Relaxed surfaces of YbGaInPt (Pnma)

Miller indices refer to the conventional cell with roughly a = 7.3 Å, b = 4.4 Å, c = 10.2 Å. A slab's termination, or an adsorbate's site, needn't be the most stable one. Unless it was free, the lattice is the bulk crystal's, which may come from another functional.

A (001) slab (4 Ga, 4 In, 4 Pt and 4 Yb atoms), relaxed in RPBE:
16
Lattice="4.4081 0 0 0 7.5379 0 0 0 24.1372" pbc="T T F"
Yb 3.306 5.379 7.802
In 1.102 0.388 8.171
Ga 1.102 3.3 8.423
Pt 3.306 2.089 9.059
Pt 1.102 5.518 9.884
In 3.306 7.237 10.594
Ga 3.306 4.199 10.656
Yb 1.102 2.042 11.337
Yb 1.102 5.811 12.8
Ga 3.306 0.43 13.482
In 3.306 3.468 13.543
Pt 1.102 1.749 14.253
Pt 3.306 5.858 15.078
Ga 1.102 7.069 15.714
In 1.102 4.157 15.966
Yb 3.306 1.61 16.335

A (001) slab with H added as an adsorbate (8 Ga, 1 H, 8 In, 8 Pt and 8 Yb atoms), relaxed in RPBE with the first 18 atoms held:
33
Lattice="4.4081 7.5379 0 -4.4081 7.5379 0 0 0 24.1372" pbc="T T F"
Yb -1.102 5.379 6.552
Yb -1.102 12.917 6.552
In -3.306 7.926 6.921
In 1.102 7.926 6.921
Ga 1.102 3.3 7.173
Ga 1.102 10.838 7.173
Pt -1.102 2.089 7.809
Pt -1.102 9.627 7.809
Pt 1.102 5.518 8.634
Pt 1.102 13.055 8.634
In -1.102 7.237 9.344
In 3.306 7.237 9.344
Ga -1.102 4.199 9.406
Ga -1.102 11.736 9.406
Yb 1.102 2.042 10.087
Yb 1.102 9.58 10.087
Yb -3.306 5.811 11.55
Yb 1.102 5.811 11.55
Ga -1.127 7.979 12.229
Ga 3.33 7.979 12.229
In -1.099 3.463 12.294
In -1.105 11.001 12.294
Pt 1.102 9.239 12.939
Pt -3.306 9.286 13.076
Pt -1.122 5.853 13.831
Pt 3.324 5.852 13.83
Ga 1.102 6.95 14.446
Ga -3.308 7.074 14.506
In 1.101 11.667 14.704
In 1.1 4.086 14.781
Yb -0.984 9.079 15.126
Yb 3.187 9.079 15.126
H 1.102 7.959 15.877

A (001) slab with H added as an adsorbate (8 Ga, 1 H, 8 In, 8 Pt and 8 Yb atoms), relaxed in RPBE with the first 18 atoms held:
33
Lattice="4.4081 7.5379 0 -4.4081 7.5379 0 0 0 24.1372" pbc="T T F"
Yb -1.102 5.379 6.552
Yb -1.102 12.917 6.552
In -3.306 7.926 6.921
In 1.102 7.926 6.921
Ga 1.102 3.3 7.173
Ga 1.102 10.838 7.173
Pt -1.102 2.089 7.809
Pt -1.102 9.627 7.809
Pt 1.102 5.518 8.634
Pt 1.102 13.055 8.634
In -1.102 7.237 9.344
In 3.306 7.237 9.344
Ga -1.102 4.199 9.406
Ga -1.102 11.736 9.406
Yb 1.102 2.042 10.087
Yb 1.102 9.58 10.087
Yb -3.306 5.811 11.55
Yb 1.102 5.811 11.55
Ga 3.306 7.948 12.228
Ga -1.102 7.983 12.222
In -1.102 3.441 12.26
In -1.102 11.078 12.33
Pt -3.302 9.298 13.012
Pt 1.098 9.298 13.012
Pt -1.102 5.807 13.803
Pt 3.306 5.892 14.021
Ga -3.197 7.118 14.446
Ga 0.993 7.118 14.446
In 1.043 4.158 14.752
In 1.161 11.696 14.752
Yb 3.306 9.092 15.085
Yb -1.102 9.275 15.105
H 3.306 6.663 15.495
